Relaxed crystal structures

Bi8Se7 (P-3m1), relaxed in r2SCAN+rVV10:
{"group": "P-3m1", "cell": {"a": 4.237, "c": 87.811}, "sites": [["Bi", "2c", 0, 0, 0.0685], ["Bi", "2c", 0, 0, 0.1356], ["Bi", "2c", 0, 0, 0.3333], ["Bi", "2c", 0, 0, 0.4004], ["Bi", "2d", "1/3", "2/3", 0.0213], ["Bi", "2d", "1/3", "2/3", 0.0883], ["Bi", "2d", "1/3", "2/3", 0.2861], ["Bi", "2d", "1/3", "2/3", 0.3532], ["Bi", "2d", "1/3", "2/3", 0.4901], ["Bi", "2d", "1/3", "2/3", 0.5571], ["Bi", "2d", "1/3", "2/3", 0.7567], ["Bi", "2d", "1/3", "2/3", 0.8216], ["Se", "1a", 0, 0, 0], ["Se", "2c", 0, 0, 0.1954], ["Se", "2c", 0, 0, 0.265], ["Se", "2c", 0, 0, 0.4603], ["Se", "2d", "1/3", "2/3", 0.1567], ["Se", "2d", "1/3", "2/3", 0.2263], ["Se", "2d", "1/3", "2/3", 0.4217], ["Se", "2d", "1/3", "2/3", 0.6169], ["Se", "2d", "1/3", "2/3", 0.6964], ["Se", "2d", "1/3", "2/3", 0.8819], ["Se", "2d", "1/3", "2/3", 0.9614]]}

BiNiSe (P213), relaxed in r2SCAN+rVV10:
{"group": "P2_13", "cell": {"a": 6.188}, "sites": [["Bi", "4a", 0.1142, 0.1142, 0.1142], ["Ni", "4a", 0.7679, 0.7679, 0.7679], ["Se", "4a", 0.375, 0.375, 0.375]]}

BiNiSe (F-43m), relaxed in r2SCAN+rVV10:
{"group": "F-43m", "cell": {"a": 6.313}, "sites": [["Bi", "4a", 0, 0, 0], ["Se", "4b", 0.5, 0.5, 0.5], ["Ni", "4c", 0.25, 0.25, 0.25]]}

BiSe (P-3m1), relaxed in LDA:
{"group": "P-3m1", "cell": {"a": 4.177, "c": 22.336}, "sites": [["Bi", "2c", 0, 0, 0.1202], ["Bi", "2d", "1/3", "2/3", 0.2855], ["Bi", "2d", "1/3", "2/3", 0.5399], ["Se", "2c", 0, 0, 0.3552], ["Se", "2d", "1/3", "2/3", 0.0525], ["Se", "2d", "1/3", "2/3", 0.7959]]}

Bi4Se3 (R-3m), relaxed in r2SCAN+rVV10:
{"group": "R-3m", "cell": {"a": 4.269, "c": 40.779}, "sites": [["Bi", "6c", 0, 0, 0.1456], ["Bi", "6c", 0, 0, 0.2879], ["Se", "3a", 0, 0, 0], ["Se", "6c", 0, 0, 0.4156]]}

Bi4InSe7 (P-3m1), relaxed in r2SCAN+rVV10:
{"group": "P-3m1", "cell": {"a": 4.148, "c": 22.835}, "sites": [["Bi", "2d", "1/3", "2/3", 0.1587], ["Bi", "2d", "1/3", "2/3", 0.4155], ["In", "1a", 0, 0, 0], ["Se", "1b", 0, 0, 0.5], ["Se", "2c", 0, 0, 0.2257], ["Se", "2d", "1/3", "2/3", 0.6525], ["Se", "2d", "1/3", "2/3", 0.929]]}

Bi4InSe7 (R-3m), relaxed in r2SCAN+rVV10:
{"group": "R-3m", "cell": {"a": 4.127, "c": 142.264}, "sites": [["In", "6c", 0, 0, 0.0098], ["Se", "6c", 0, 0, 0.3516], ["Se", "6c", 0, 0, 0.7053], ["Bi", "6c", 0, 0, 0.0496], ["Se", "6c", 0, 0, 0.3966], ["Bi", "6c", 0, 0, 0.7435], ["Se", "6c", 0, 0, 0.0878], ["Se", "6c", 0, 0, 0.4409], ["Bi", "6c", 0, 0, 0.7852], ["Se", "6c", 0, 0, 0.1322], ["Bi", "6c", 0, 0, 0.4792], ["Se", "6c", 0, 0, 0.8235]]}
